Relaxed structures: Al0.25Ga0.75As/In0.25Al0.75As0.4375P0.5625 on In0.125Al0.875As(001)

Each layer is strained to the substrate's lattice, and an alloy is one quasirandom cell.

Bulk Al0.25Ga0.75As, strained in its (001) plane (4 Al, 16 As and 12 Ga atoms), relaxed in r2SCAN+rVV10:
32
Lattice="8.0865 0 0 0 8.0865 0 0 0 11.193" pbc="T T T"
Al 0 0.001 0.699
Ga 4.046 0 0.7
Ga 4.045 4.043 0.699
Ga 8.085 4.043 0.697
As 2.021 0 2.1
As 2.022 4.043 2.101
As 6.065 4.044 2.101
As 6.066 8.085 2.099
Al 2.023 2.021 3.495
Ga 6.063 2.021 3.501
Al 2.023 6.066 3.495
Ga 6.063 6.065 3.501
As 0.001 2.022 4.896
As 4.042 2.023 4.897
As 0 6.065 4.894
As 4.043 6.064 4.896
Ga 4.046 4.045 6.297
Ga 8.084 4.045 6.297
Ga 4.046 8.085 6.296
Ga 8.084 8.085 6.297
As 2.022 0.001 7.696
As 6.065 0 7.698
As 2.023 4.042 7.695
As 6.064 4.043 7.697
Al 2.02 2.023 9.094
Ga 6.065 2.023 9.095
Ga 2.021 6.063 9.092
Ga 6.065 6.063 9.093
As 0 2.021 10.493
As 4.043 2.022 10.491
As 4.044 6.065 10.492
As 8.085 6.066 10.494

A superlattice of the two layers (25 Al, 35 As, 17 Ga, 6 In and 13 P atoms), relaxed in r2SCAN:
96
Lattice="8.0865 0 0 0 8.0865 0 0 0 33.5288" pbc="T T T"
Ga 0.002 4.078 0.709
Ga 4.038 4.119 0.742
Ga 4.029 8 0.721
Al 0.012 8.051 0.687
As 2.012 4.071 2.13
As 6.07 4.074 2.118
As 2.008 8.055 2.118
As 6.072 8.053 2.093
Al 2.023 2.017 3.482
Ga 6.061 2.015 3.48
Al 2.012 6.067 3.538
Ga 6.071 6.07 3.537
As 4.042 2.021 4.887
As 8.085 2.019 4.885
As 4.043 6.065 4.915
As 8.084 6.066 4.931
Ga 4.046 0.004 6.302
Ga 8.082 0.007 6.307
Ga 4.046 4.04 6.301
Ga 8.082 4.035 6.305
As 2.021 0.007 7.703
As 6.063 0.004 7.704
As 2.022 4.039 7.702
As 6.063 4.04 7.703
Al 2.019 2.023 9.102
Ga 6.064 2.023 9.1
Ga 2.02 6.066 9.096
Ga 6.065 6.065 9.098
As 4.043 2.02 10.49
As 8.084 2.019 10.496
As 4.045 6.07 10.501
As 8.083 6.073 10.506
Ga 4.048 0.01 11.903
Al 8.082 0.011 11.908
Ga 4.044 4.038 11.887
Ga 8.085 4.04 11.892
As 2.022 0.018 13.299
As 6.063 0.016 13.316
As 2.026 4.034 13.289
As 6.06 4.035 13.291
Al 2.026 2.03 14.714
Ga 6.06 2.04 14.737
Al 2.03 6.065 14.658
Ga 6.056 6.055 14.679
As 0.011 6.052 16.043
As 0.014 2.046 16.137
As 4.032 6.058 16.075
As 4.029 2.041 16.152
Al 0.003 8.051 17.446
Al 0.04 4.095 17.521
Al 4 4.084 17.538
Al 4.041 8.06 17.492
As 6.088 7.984 18.84
As 6.07 4.149 18.877
P 2.013 4.162 18.875
As 1.999 7.982 18.853
In 1.964 2.06 20.309
Al 2.003 6.038 20.35
In 6.125 2.007 20.357
Al 6.081 6.082 20.37
P 4.045 6.147 21.643
P 8.081 6.05 21.717
As 4.027 1.933 21.853
P 0.018 2.035 21.924
Al 8.075 4.088 23.143
Al 0.03 8.038 23.096
In 4.07 4.135 23.21
Al 4.013 7.983 23.157
P 1.998 7.958 24.435
P 1.901 4.152 24.523
As 6.09 8.066 24.526
P 6.199 4.055 24.612
In 1.968 1.993 25.872
Al 6.135 2.051 25.929
Al 6.14 6.031 25.922
Al 1.947 6.075 25.873
As 4.028 6.05 27.207
P 0.015 6.073 27.264
As 4.128 2.036 27.353
P 8.008 2.021 27.395
Al 0.032 4.098 28.629
Al 8.07 8.041 28.615
Al 4 4.097 28.694
Al 4.056 8.036 28.65
P 1.998 4.153 29.995
As 6.079 4.171 30.008
As 2.008 7.978 29.996
As 6.075 7.955 30.03
In 1.975 2.061 31.44
In 6.111 2.027 31.471
Al 2.01 6.021 31.482
Al 6.071 6.052 31.555
P 4.025 6.048 32.838
P 0.014 6.055 32.85
P 0.009 2.028 33.019
As 4.034 2.028 33.001
